Relaxed structures: I-42d CuBSe2(103) on P63mc AlN(10-10)

2 cells of CuBSe2(103) on 6 of AlN(10-10), with [3-1-1] along [1-210]; the film is strained by −1.0% and −4.4% in the plane and +2.0% along its normal. The learned potential PET-MAD placed the film on the substrate, for up to three pairs of terminations. DFT then relaxed up to 6 Å on each side of the interface, with the rest of the substrate held and the rest of the film rigid, and the same atoms of each slab alone.

The interface (84 Al, 28 B, 28 Cu, 84 N and 56 Se atoms), relaxed in r2SCAN+rVV10:
280
Lattice="-9.3047 0 0 -3.1016 -9.9436 0 0 0 51.2" pbc="T T F"
N -9.306 -6.856 6.502
N -6.205 -6.856 6.502
N -3.103 -6.856 6.502
N -9.306 -1.884 6.502
N -6.205 -1.884 6.502
N -3.103 -1.884 6.502
Al -9.308 -5.106 6.699
Al -6.206 -5.106 6.699
Al -3.104 -5.106 6.699
Al -9.308 -0.134 6.699
Al -6.206 -0.134 6.699
Al -3.104 -0.134 6.699
N -10.858 -9.339 7.332
N -7.757 -9.339 7.332
N -4.655 -9.339 7.332
Al -10.856 -7.439 7.269
Al -7.755 -7.439 7.269
Al -4.653 -7.439 7.269
N -7.756 -4.367 7.332
N -4.655 -4.367 7.332
N -1.553 -4.367 7.332
Al -7.755 -2.468 7.269
Al -4.653 -2.468 7.269
Al -1.552 -2.468 7.269
N -10.857 -6.879 9.142
N -7.755 -6.879 9.142
N -4.654 -6.879 9.142
N -7.755 -1.907 9.142
N -4.654 -1.907 9.142
N -1.552 -1.907 9.142
Al -10.857 -4.994 9.178
Al -7.755 -4.994 9.178
Al -4.654 -4.994 9.178
Al -7.755 -0.023 9.178
Al -4.653 -0.023 9.178
Al -1.552 -0.023 9.178
N -9.306 -9.357 10.028
N -6.205 -9.357 10.028
N -3.103 -9.357 10.028
Al -9.306 -7.454 10.024
Al -6.204 -7.454 10.024
Al -3.103 -7.454 10.024
N -9.306 -4.386 10.028
N -6.205 -4.386 10.028
N -3.103 -4.386 10.028
Al -9.306 -2.482 10.024
Al -6.204 -2.482 10.024
Al -3.103 -2.482 10.024
N -9.305 -6.878 11.822
N -6.203 -6.878 11.822
N -3.102 -6.878 11.822
Al -9.305 -4.98 11.822
Al -6.203 -4.98 11.822
Al -3.102 -4.98 11.822
N -9.305 -1.906 11.822
N -6.203 -1.906 11.822
N -3.102 -1.906 11.822
Al -9.305 -0.008 11.822
Al -6.203 -0.008 11.822
Al -3.102 -0.008 11.822
N -10.855 -9.364 12.718
N -7.754 -9.364 12.718
N -4.652 -9.364 12.718
Al -10.856 -7.466 12.718
Al -7.754 -7.466 12.718
Al -4.652 -7.466 12.718
N -7.754 -4.392 12.718
N -4.652 -4.392 12.718
N -1.551 -4.392 12.718
Al -7.754 -2.494 12.718
Al -4.652 -2.494 12.718
Al -1.551 -2.494 12.718
N -10.855 -6.878 14.509
N -7.754 -6.878 14.509
N -4.652 -6.878 14.509
Al -10.855 -4.98 14.509
Al -7.754 -4.98 14.509
Al -4.652 -4.98 14.509
N -7.754 -1.906 14.509
N -4.652 -1.906 14.509
N -1.551 -1.906 14.509
Al -7.754 -0.008 14.509
Al -4.652 -0.008 14.509
Al -1.551 -0.008 14.509
N -9.305 -9.364 15.404
N -6.203 -9.364 15.404
N -3.102 -9.364 15.404
Al -9.305 -7.466 15.404
Al -6.203 -7.466 15.404
Al -3.102 -7.466 15.404
N -9.305 -4.392 15.404
N -6.203 -4.392 15.404
N -3.102 -4.392 15.404
Al -9.305 -2.494 15.404
Al -6.203 -2.494 15.404
Al -3.102 -2.494 15.404
N -9.305 -6.878 17.195
N -6.203 -6.878 17.195
N -3.102 -6.878 17.195
Al -9.305 -4.98 17.195
Al -6.203 -4.98 17.195
Al -3.102 -4.98 17.195
N -9.305 -1.906 17.195
N -6.203 -1.906 17.195
N -3.102 -1.906 17.195
Al -9.305 -0.008 17.195
Al -6.203 -0.008 17.195
Al -3.102 -0.008 17.195
N -10.855 -9.364 18.09
N -7.754 -9.364 18.09
N -4.652 -9.364 18.09
Al -10.856 -7.466 18.09
Al -7.754 -7.466 18.09
Al -4.652 -7.466 18.09
N -7.754 -4.392 18.09
N -4.652 -4.392 18.09
N -1.551 -4.392 18.09
Al -7.754 -2.494 18.09
Al -4.652 -2.494 18.09
Al -1.551 -2.494 18.09
Al -7.757 -9.939 19.891
N -10.85 -6.879 19.884
N -7.756 -6.881 19.901
N -4.655 -6.869 19.876
Al -10.856 -4.981 19.882
Al -7.745 -4.977 19.895
Al -4.655 -4.97 19.883
N -7.751 -1.911 19.886
N -4.653 -1.898 19.896
N -1.562 -1.908 19.877
Al -7.759 -0.01 19.883
Al -1.56 -0.011 19.872
N -3.119 -9.359 20.75
Al -3.103 -7.475 20.733
Al -9.315 -2.525 20.731
N -9.319 -9.368 20.772
N -6.193 -9.364 20.772
Al -9.31 -7.479 20.786
Al -6.196 -7.468 20.767
N -9.309 -4.413 20.766
N -6.188 -4.389 20.79
N -3.105 -4.381 20.766
Al -6.199 -2.502 20.776
Al -3.103 -2.491 20.78
N -3.093 -6.873 22.526
N -9.345 -1.895 22.5
Al -0.047 -0.01 22.543
Al -9.289 -9.935 22.605
Al -6.223 -9.916 22.605
N -9.325 -6.881 22.638
N -6.175 -6.829 22.584
Al -9.278 -4.975 22.608
Al -3.1 -4.971 22.562
Al -6.211 -4.924 22.645
N -6.195 -1.895 22.612
N -3.091 -1.884 22.622
Al -7.725 -7.513 23.337
Al -4.624 -7.505 23.342
Al -7.803 -2.564 23.305
N -10.889 -9.416 23.377
N -7.758 -9.288 23.355
N -4.671 -9.315 23.446
Al -10.895 -7.576 23.407
N -1.555 -4.395 23.374
N -7.761 -4.343 23.397
Al -1.526 -2.58 23.384
Al -4.645 -2.509 23.417
N -4.615 -4.341 23.477
Cu -8.25 -0.489 24.953
Cu -4.339 -5.394 25.099
Cu -10.941 -5.252 25.079
Cu -4.904 -9.858 25.34
Se -0.68 -2.008 25.628
Se -2.711 -7.197 25.654
Se -4.174 -0.882 25.737
Se -6.375 -6.336 25.931
Se -9.096 -4.803 26.689
Se -10.325 -9.853 26.956
B -8.335 -9.929 27.101
B -7.212 -5.036 27.138
B -10.166 -3.175 27.347
B -11.619 -8.229 27.412
Se -4.165 -9.121 27.722
Se -2.759 -3.986 27.663
Cu -4.231 -1.991 27.79
Cu -5.631 -7.299 27.947
Se -6.208 -3.622 28.228
Se -7.685 -8.48 28.368
Cu -8.679 -6.258 28.468
Cu -7.161 -1.515 28.657
Se -10.922 -7.053 28.924
Se -9.423 -2.171 28.959
B -2.779 -5.378 29.298
B -1.22 -0.491 29.351
Se -4.684 -6.056 29.696
Se -3.171 -1.087 29.725
B -7.569 -9.497 30.129
B -6 -4.528 30.077
Se -7.835 -5.37 30.53
Se -6.309 -0.387 30.561
Cu -10.852 -8.484 30.773
Cu -9.287 -3.566 30.81
Se -3.594 -9.575 31.118
Se -2.044 -4.604 31.118
Cu -4.687 -7.552 31.487
Cu -3.137 -2.581 31.487
Se -6.904 -8.334 31.667
Se -5.353 -3.362 31.667
B -7.964 -6.661 32.17
B -6.413 -1.69 32.17
Se -9.899 -7.239 32.516
Se -8.349 -2.267 32.516
B -1.903 -5.719 32.875
B -0.352 -0.747 32.875
Se -3.724 -6.541 33.37
Se -2.174 -1.569 33.37
Cu -6.716 -9.682 33.565
Cu -5.165 -4.71 33.565
Se -7.202 -5.812 33.918
Se -5.652 -0.84 33.918
Cu -9.846 -8.761 34.287
Cu -8.296 -3.789 34.287
Se -12.063 -9.542 34.467
Se -10.512 -4.57 34.467
B -3.818 -7.87 34.97
B -2.267 -2.898 34.97
Se -5.754 -8.447 35.317
Se -4.203 -3.475 35.317
B -7.062 -6.927 35.675
B -5.511 -1.956 35.675
Se -8.883 -7.749 36.17
Se -7.333 -2.777 36.17
Cu -10.324 -5.918 36.365
Cu -8.773 -0.947 36.365
Se -3.057 -7.02 36.718
Se -1.506 -2.049 36.718
Cu -4.15 -4.997 37.087
Cu -2.599 -0.025 37.087
Se -6.366 -5.779 37.267
Se -4.815 -0.807 37.267
B -8.977 -9.078 37.77
B -7.426 -4.106 37.77
Se -10.913 -9.655 38.117
Se -9.362 -4.684 38.117
B -2.916 -8.136 38.475
B -1.365 -3.164 38.475
Se -4.738 -8.957 38.971
Se -3.187 -3.985 38.971
Cu -6.194 -7.131 39.149
Cu -4.643 -2.159 39.149
Se -8.212 -8.236 39.515
Se -6.661 -3.264 39.515
Cu -9.33 -6.222 39.894
Cu -7.779 -1.251 39.894
Se -2.241 -6.986 40.09
Se -0.69 -2.014 40.09
B -3.304 -5.297 40.542
B -1.753 -0.325 40.542
Se -5.234 -5.944 40.915
Se -3.683 -0.972 40.915
B -8.028 -9.374 41.265
B -6.477 -4.402 41.265
Se -8.415 -5.095 41.742
Se -6.865 -0.123 41.742
Cu -11.42 -8.243 42.096
Cu -9.87 -3.271 42.096
Se -4.161 -9.436 42.288
Se -2.61 -4.464 42.288
B -8.734 -6.716 42.797
B -7.183 -1.745 42.797
Se -7.455 -8.218 42.897
Cu -5.185 -7.303 42.856
Se -5.904 -3.246 42.897
Cu -3.635 -2.331 42.856
B -2.703 -5.962 43.644
B -1.152 -0.99 43.644
Se -10.345 -7.062 43.911
Se -8.795 -2.091 43.911
Se -4.167 -6.363 44.758
Se -2.616 -1.391 44.758

The strained slab of I-42d CuBSe2(103) alone (28 B, 28 Cu and 56 Se atoms), relaxed in r2SCAN+rVV10:
112
Lattice="-9.3047 0 0 -3.1016 -9.9436 0 0 0 33.6" pbc="T T F"
Se -2.581 -7.58 7.096
Se -1.031 -2.607 7.095
Cu -10.175 -6.18 7.435
Se -5.883 -5.794 7.414
Cu -8.626 -1.207 7.434
Se -4.332 -0.822 7.414
Cu -3.593 -5.645 7.953
Cu -2.043 -0.672 7.954
Se -10.353 -9.89 8.699
B -8.369 -9.749 8.735
Se -8.802 -4.917 8.697
B -6.818 -4.777 8.736
B -11.684 -8.289 9.002
B -10.134 -3.316 9.002
Cu -5.642 -7.008 9.448
Cu -4.091 -2.037 9.448
Se -4.257 -9.082 9.483
Se -2.707 -4.111 9.483
Se -7.642 -8.432 10.069
Se -6.091 -3.46 10.07
Cu -8.821 -6.45 10.463
Cu -7.271 -1.479 10.464
Se -11.045 -7.158 10.636
Se -9.495 -2.187 10.636
B -2.812 -5.456 11.098
B -1.262 -0.485 11.098
Se -4.743 -6.075 11.451
Se -3.193 -1.103 11.451
B -7.568 -9.499 11.848
B -6.017 -4.527 11.848
Se -7.864 -5.354 12.31
Se -6.313 -0.382 12.311
Cu -10.866 -8.501 12.529
Cu -9.315 -3.529 12.529
Se -3.604 -9.593 12.868
Se -2.054 -4.621 12.868
Cu -4.697 -7.569 13.238
Cu -3.147 -2.598 13.238
Se -6.914 -8.351 13.418
Se -5.363 -3.379 13.418
B -7.974 -6.678 13.92
B -6.423 -1.707 13.92
Se -9.909 -7.256 14.267
Se -8.359 -2.284 14.267
B -1.913 -5.736 14.625
B -0.362 -0.764 14.625
Se -3.735 -6.558 15.121
Se -2.184 -1.586 15.121
Cu -6.726 -9.699 15.316
Cu -5.175 -4.727 15.316
Se -7.213 -5.829 15.668
Se -5.662 -0.857 15.668
Cu -9.856 -8.778 16.038
Cu -8.306 -3.806 16.038
Se -12.073 -9.559 16.218
Se -10.522 -4.588 16.218
B -3.828 -7.887 16.721
B -2.277 -2.915 16.721
Se -5.764 -8.464 17.067
Se -4.213 -3.493 17.067
B -7.072 -6.944 17.426
B -5.521 -1.973 17.426
Se -8.893 -7.766 17.921
Se -7.343 -2.794 17.921
Cu -10.334 -5.936 18.116
Cu -8.783 -0.964 18.116
Se -3.067 -7.037 18.468
Se -1.516 -2.066 18.468
Cu -4.16 -5.014 18.838
Cu -2.609 -0.043 18.838
Se -6.376 -5.796 19.018
Se -4.825 -0.824 19.018
B -8.987 -9.095 19.521
B -7.436 -4.123 19.521
Se -10.922 -9.673 19.867
Se -9.372 -4.701 19.867
B -2.926 -8.153 20.226
B -1.375 -3.181 20.226
Se -4.748 -8.974 20.721
Se -3.197 -4.003 20.721
Cu -6.204 -7.148 20.899
Cu -4.653 -2.176 20.899
Se -8.222 -8.253 21.266
Se -6.671 -3.281 21.266
Cu -9.34 -6.24 21.645
Cu -7.789 -1.268 21.645
Se -2.251 -7.003 21.84
Se -0.7 -2.031 21.84
B -3.314 -5.314 22.293
B -1.763 -0.342 22.293
Se -5.244 -5.961 22.666
Se -3.693 -0.989 22.666
B -8.038 -9.391 23.015
B -6.487 -4.419 23.015
Se -8.425 -5.112 23.492
Se -6.875 -0.14 23.492
Cu -11.431 -8.26 23.846
Cu -9.88 -3.289 23.846
Se -4.171 -9.453 24.038
Se -2.62 -4.481 24.038
B -8.744 -6.733 24.547
B -7.193 -1.762 24.547
Se -7.465 -8.235 24.647
Cu -5.195 -7.32 24.606
Se -5.914 -3.263 24.647
Cu -3.645 -2.349 24.606
B -2.713 -5.979 25.394
B -1.162 -1.008 25.394
Se -10.355 -7.079 25.661
Se -8.805 -2.108 25.661
Se -4.177 -6.38 26.509
Se -2.626 -1.408 26.509

The interface (84 Al, 28 B, 28 Cu, 84 N and 56 Se atoms), relaxed in r2SCAN+rVV10:
280
Lattice="-9.3047 0 0 -3.1016 -9.9436 0 0 0 51.2" pbc="T T F"
N -9.306 -6.856 6.549
N -6.205 -6.856 6.549
N -3.103 -6.856 6.549
N -9.306 -1.884 6.549
N -6.205 -1.884 6.549
N -3.103 -1.884 6.549
Al -9.308 -5.106 6.745
Al -6.206 -5.106 6.745
Al -3.104 -5.106 6.745
Al -9.308 -0.134 6.745
Al -6.206 -0.134 6.745
Al -3.104 -0.134 6.745
Al -10.856 -7.439 7.315
Al -7.755 -7.439 7.315
Al -4.653 -7.439 7.315
Al -7.755 -2.468 7.315
Al -4.653 -2.468 7.315
Al -1.552 -2.468 7.315
N -10.858 -9.339 7.378
N -7.757 -9.339 7.378
N -4.655 -9.339 7.378
N -7.756 -4.367 7.378
N -4.655 -4.367 7.378
N -1.553 -4.367 7.378
N -10.857 -6.879 9.188
N -7.755 -6.879 9.188
N -4.654 -6.879 9.188
Al -10.857 -4.994 9.224
Al -7.755 -4.994 9.224
Al -4.654 -4.994 9.224
N -7.755 -1.907 9.188
N -4.654 -1.907 9.188
N -1.552 -1.907 9.188
Al -7.755 -0.023 9.224
Al -4.653 -0.023 9.224
Al -1.552 -0.023 9.224
N -9.306 -9.357 10.074
N -6.205 -9.357 10.074
N -3.103 -9.357 10.074
Al -9.306 -7.454 10.071
Al -6.204 -7.454 10.071
Al -3.103 -7.454 10.071
N -9.306 -4.386 10.074
N -6.205 -4.386 10.074
N -3.103 -4.386 10.074
Al -9.306 -2.482 10.071
Al -6.204 -2.482 10.071
Al -3.103 -2.482 10.071
N -9.305 -6.878 11.869
N -6.203 -6.878 11.869
N -3.102 -6.878 11.869
Al -9.305 -4.98 11.869
Al -6.203 -4.98 11.869
Al -3.102 -4.98 11.869
N -9.305 -1.906 11.869
N -6.203 -1.906 11.869
N -3.102 -1.906 11.869
Al -9.305 -0.008 11.869
Al -6.203 -0.008 11.869
Al -3.102 -0.008 11.869
N -10.855 -9.364 12.764
N -7.754 -9.364 12.764
N -4.652 -9.364 12.764
Al -10.856 -7.466 12.764
Al -7.754 -7.466 12.764
Al -4.652 -7.466 12.764
N -7.754 -4.392 12.764
N -4.652 -4.392 12.764
N -1.551 -4.392 12.764
Al -7.754 -2.494 12.764
Al -4.652 -2.494 12.764
Al -1.551 -2.494 12.764
N -10.855 -6.878 14.555
N -7.754 -6.878 14.555
N -4.652 -6.878 14.555
Al -10.855 -4.98 14.555
Al -7.754 -4.98 14.555
Al -4.652 -4.98 14.555
N -7.754 -1.906 14.555
N -4.652 -1.906 14.555
N -1.551 -1.906 14.555
Al -7.754 -0.008 14.555
Al -4.652 -0.008 14.555
Al -1.551 -0.008 14.555
N -9.305 -9.364 15.45
N -6.203 -9.364 15.45
N -3.102 -9.364 15.45
Al -9.305 -7.466 15.45
Al -6.203 -7.466 15.45
Al -3.102 -7.466 15.45
N -9.305 -4.392 15.45
N -6.203 -4.392 15.45
N -3.102 -4.392 15.45
Al -9.305 -2.494 15.45
Al -6.203 -2.494 15.45
Al -3.102 -2.494 15.45
N -9.305 -6.878 17.241
N -6.203 -6.878 17.241
N -3.102 -6.878 17.241
Al -9.305 -4.98 17.241
Al -6.203 -4.98 17.241
Al -3.102 -4.98 17.241
N -9.305 -1.906 17.241
N -6.203 -1.906 17.241
N -3.102 -1.906 17.241
Al -9.305 -0.008 17.241
Al -6.203 -0.008 17.241
Al -3.102 -0.008 17.241
N -10.855 -9.364 18.136
N -7.754 -9.364 18.136
N -4.652 -9.364 18.136
Al -10.856 -7.466 18.136
Al -7.754 -7.466 18.136
Al -4.652 -7.466 18.136
N -7.754 -4.392 18.136
N -4.652 -4.392 18.136
N -1.551 -4.392 18.136
Al -7.754 -2.494 18.136
Al -4.652 -2.494 18.136
Al -1.551 -2.494 18.136
Al -4.647 -9.941 19.938
N -10.848 -6.888 19.94
N -7.759 -6.869 19.932
N -4.662 -6.882 19.932
Al -10.854 -4.979 19.934
Al -7.763 -4.964 19.935
Al -4.653 -4.979 19.934
N -4.666 -1.902 19.909
N -1.539 -1.895 19.913
Al -7.751 0 19.948
Al -4.651 -0.012 19.928
N -7.749 -1.903 19.953
Al -3.1 -2.528 20.738
N -3.094 -9.37 20.823
N -6.228 -9.341 20.819
Al -9.294 -7.457 20.81
Al -6.211 -7.459 20.809
Al -3.114 -7.481 20.804
N -9.311 -4.394 20.825
N -6.211 -4.402 20.805
N -3.098 -4.407 20.787
Al -9.318 -2.497 20.828
Al -6.189 -2.517 20.81
N -9.272 -9.354 20.873
N -3.117 -1.868 22.46
N -6.244 -6.888 22.645
N -3.118 -6.854 22.6
Al -3.003 -0.016 22.598
Al -3.112 -9.912 22.705
N -9.288 -6.862 22.677
Al -6.209 -4.955 22.657
Al -3.102 -4.954 22.662
Al -9.327 -4.91 22.695
N -9.322 -1.869 22.677
N -6.169 -1.867 22.66
Al -6.274 -0.004 22.674
Al -10.888 -7.542 23.28
Al -7.748 -2.583 23.312
Al -4.578 -2.631 23.346
N -4.659 -9.327 23.428
Al -7.755 -7.508 23.416
Al -4.664 -7.539 23.429
N -4.664 -4.391 23.383
N -7.753 -4.344 23.437
Al -1.637 -2.539 23.386
N -10.855 -9.297 23.48
N -1.57 -4.333 23.455
N -7.709 -9.392 23.75
B -4.564 -0.256 24.928
Se -3.291 -1.776 25.39
Se -4.309 -6.661 25.672
Se -6.301 -0.755 25.999
Se -7.61 -5.732 26.06
B -5.692 -5.687 26.568
B -10.471 -9.504 27.149
Se -10.731 -5.152 27.069
Se -9.254 -0.176 27.126
B -8.825 -4.634 27.255
Cu -2.933 -3.257 27.285
Cu -4.513 -8.247 27.414
Se -6.562 -9.303 27.741
Se -5.008 -4.31 27.854
Cu -6 -2.112 27.917
Cu -7.462 -7.144 27.971
Se -9.751 -8.016 28.25
Se -8.192 -3.049 28.256
B -10.967 -6.378 28.774
B -9.442 -1.414 28.778
Se -2.04 -1.984 29.087
Se -3.55 -6.966 29.174
B -3.277 -0.344 29.473
B -4.811 -5.404 29.596
Se -5.106 -1.264 29.949
Se -6.662 -6.217 30.012
Cu -9.682 -9.394 30.147
Cu -8.142 -4.41 30.148
Se -10.176 -5.513 30.503
Se -8.634 -0.558 30.503
Cu -3.517 -8.49 30.923
Cu -1.939 -3.471 30.873
Se -5.726 -9.232 31.124
Se -4.143 -4.244 31.14
B -6.818 -7.564 31.578
B -5.267 -2.593 31.578
Se -8.754 -8.142 31.925
Se -7.203 -3.17 31.925
B -10.062 -6.622 32.283
B -8.511 -1.65 32.283
Se -2.579 -7.444 32.778
Se -1.028 -2.472 32.778
Cu -4.019 -5.613 32.974
Cu -2.468 -0.641 32.974
Se -6.057 -6.715 33.326
Se -4.506 -1.743 33.326
Cu -8.7 -9.664 33.696
Cu -7.15 -4.692 33.696
Se -9.366 -5.473 33.876
Se -7.815 -0.502 33.876
B -11.977 -8.773 34.378
B -10.426 -3.801 34.378
Se -4.608 -9.35 34.725
Se -3.057 -4.378 34.725
B -5.916 -7.83 35.083
B -4.365 -2.859 35.083
Se -7.738 -8.652 35.579
Se -6.187 -3.68 35.579
Cu -9.178 -6.821 35.774
Cu -7.627 -1.85 35.774
Se -11.216 -7.923 36.126
Se -9.665 -2.952 36.126
Cu -3.004 -5.9 36.496
Cu -1.453 -0.928 36.496
Se -5.22 -6.682 36.676
Se -3.67 -1.71 36.676
B -6.28 -5.009 37.178
B -4.73 -0.037 37.178
Se -8.216 -5.587 37.525
Se -6.665 -0.615 37.525
B -11.075 -9.039 37.883
B -9.524 -4.067 37.883
Se -3.592 -9.86 38.379
Se -2.041 -4.888 38.379
Cu -5.032 -8.03 38.574
Cu -3.481 -3.058 38.574
Se -7.07 -9.132 38.926
Se -5.519 -4.16 38.926
Cu -8.163 -7.109 39.296
Cu -6.612 -2.137 39.296
Se -10.383 -7.889 39.479
Se -8.832 -2.917 39.479
B -2.162 -6.209 39.948
B -0.611 -1.237 39.948
Se -4.079 -6.823 40.339
Se -2.528 -1.851 40.339
B -5.355 -5.266 40.691
B -3.804 -0.295 40.691
Se -7.196 -6.103 41.167
Se -5.645 -1.131 41.167
Cu -10.238 -9.287 41.356
Cu -8.687 -4.316 41.356
Se -10.765 -5.348 41.705
Se -9.214 -0.376 41.705
Se -6.211 -9.099 42.3
Cu -3.933 -8.118 42.329
Se -4.66 -4.127 42.3
Cu -2.382 -3.147 42.329
B -7.299 -7.412 42.796
B -5.748 -2.441 42.796
Se -9.309 -8.003 43.096
B -10.877 -6.795 43.089
Se -7.759 -3.031 43.096
B -9.326 -1.823 43.089
Cu -4.829 -5.882 43.84
Cu -3.278 -0.911 43.84
Se -2.96 -7.23 44.325
Se -1.409 -2.258 44.325
Cu -8.895 -9.799 44.403
Cu -7.344 -4.827 44.403
Se -6.72 -6.947 44.706
Se -5.17 -1.975 44.706

The strained slab of I-42d CuBSe2(103) alone (28 B, 28 Cu and 56 Se atoms), relaxed in r2SCAN+rVV10:
112
Lattice="-9.3047 0 0 -3.1016 -9.9436 0 0 0 33.6" pbc="T T F"
Se -4.687 -6.809 7.069
Se -3.137 -1.837 7.069
Se -7.679 -5.703 7.924
Se -6.128 -0.732 7.924
B -5.681 -5.714 8.231
B -4.131 -0.742 8.231
Cu -4.39 -8.116 9.004
Se -10.735 -5.125 8.959
Cu -2.839 -3.144 9.004
Se -9.184 -0.153 8.959
B -10.378 -9.555 9.099
B -8.827 -4.583 9.1
Se -6.462 -9.346 9.564
Se -4.911 -4.374 9.564
Cu -7.516 -7.227 9.757
Cu -5.966 -2.255 9.757
Se -9.732 -8.007 10.117
Se -8.181 -3.035 10.117
B -10.959 -6.383 10.604
B -9.408 -1.412 10.604
Se -3.55 -7.003 10.93
Se -2 -2.031 10.93
B -4.802 -5.424 11.327
B -3.251 -0.452 11.327
Se -6.645 -6.277 11.76
Se -5.094 -1.305 11.76
Cu -9.659 -9.433 11.959
Cu -8.108 -4.462 11.959
Se -10.165 -5.537 12.337
Se -8.614 -0.565 12.337
Cu -3.497 -8.487 12.711
Cu -1.946 -3.515 12.711
Se -5.699 -9.266 12.921
Se -4.148 -4.294 12.921
B -6.791 -7.599 13.383
B -5.24 -2.628 13.383
Se -8.726 -8.177 13.729
Se -7.176 -3.205 13.729
B -10.035 -6.657 14.088
B -8.484 -1.685 14.088
Se -2.551 -7.479 14.583
Se -1.001 -2.507 14.583
Cu -3.992 -5.648 14.778
Cu -2.441 -0.677 14.778
Se -6.029 -6.75 15.131
Se -4.479 -1.778 15.131
Cu -8.673 -9.699 15.5
Cu -7.122 -4.727 15.5
Se -9.339 -5.509 15.68
Se -7.788 -0.537 15.68
B -11.95 -8.808 16.183
B -10.399 -3.836 16.183
Se -4.581 -9.385 16.53
Se -3.03 -4.414 16.53
B -5.889 -7.866 16.888
B -4.338 -2.894 16.888
Se -7.71 -8.687 17.383
Se -6.16 -3.715 17.383
Cu -9.151 -6.857 17.578
Cu -7.6 -1.885 17.578
Se -11.188 -7.959 17.931
Se -9.638 -2.987 17.931
Cu -2.977 -5.935 18.3
Cu -1.426 -0.964 18.3
Se -5.193 -6.717 18.481
Se -3.642 -1.745 18.481
B -6.253 -5.044 18.983
B -4.702 -0.072 18.983
Se -8.189 -5.622 19.33
Se -6.638 -0.65 19.33
B -11.048 -9.074 19.688
B -9.497 -4.102 19.688
Se -3.564 -9.895 20.184
Se -2.014 -4.924 20.184
Cu -5.005 -8.065 20.379
Cu -3.454 -3.093 20.379
Se -7.043 -9.167 20.731
Se -5.492 -4.195 20.731
Cu -8.136 -7.144 21.101
Cu -6.585 -2.172 21.101
Se -10.356 -7.924 21.284
Se -8.805 -2.952 21.284
B -2.135 -6.244 21.753
B -0.584 -1.272 21.753
Se -4.052 -6.859 22.143
Se -2.501 -1.887 22.143
B -5.328 -5.302 22.496
B -3.777 -0.33 22.496
Se -7.169 -6.138 22.972
Se -5.618 -1.166 22.972
Cu -10.211 -9.323 23.161
Cu -8.66 -4.351 23.161
Se -10.737 -5.383 23.51
Se -9.186 -0.411 23.51
Se -6.184 -9.134 24.104
Cu -3.906 -8.153 24.133
Se -4.633 -4.162 24.104
Cu -2.355 -3.182 24.133
B -7.272 -7.448 24.601
B -5.721 -2.476 24.601
Se -9.282 -8.038 24.901
B -10.85 -6.83 24.893
Se -7.731 -3.066 24.901
B -9.299 -1.858 24.893
Cu -4.802 -5.918 25.645
Cu -3.251 -0.946 25.645
Se -2.933 -7.265 26.13
Se -1.382 -2.293 26.13
Cu -8.867 -9.835 26.208
Cu -7.317 -4.863 26.208
Se -6.693 -6.982 26.511
Se -5.142 -2.01 26.511
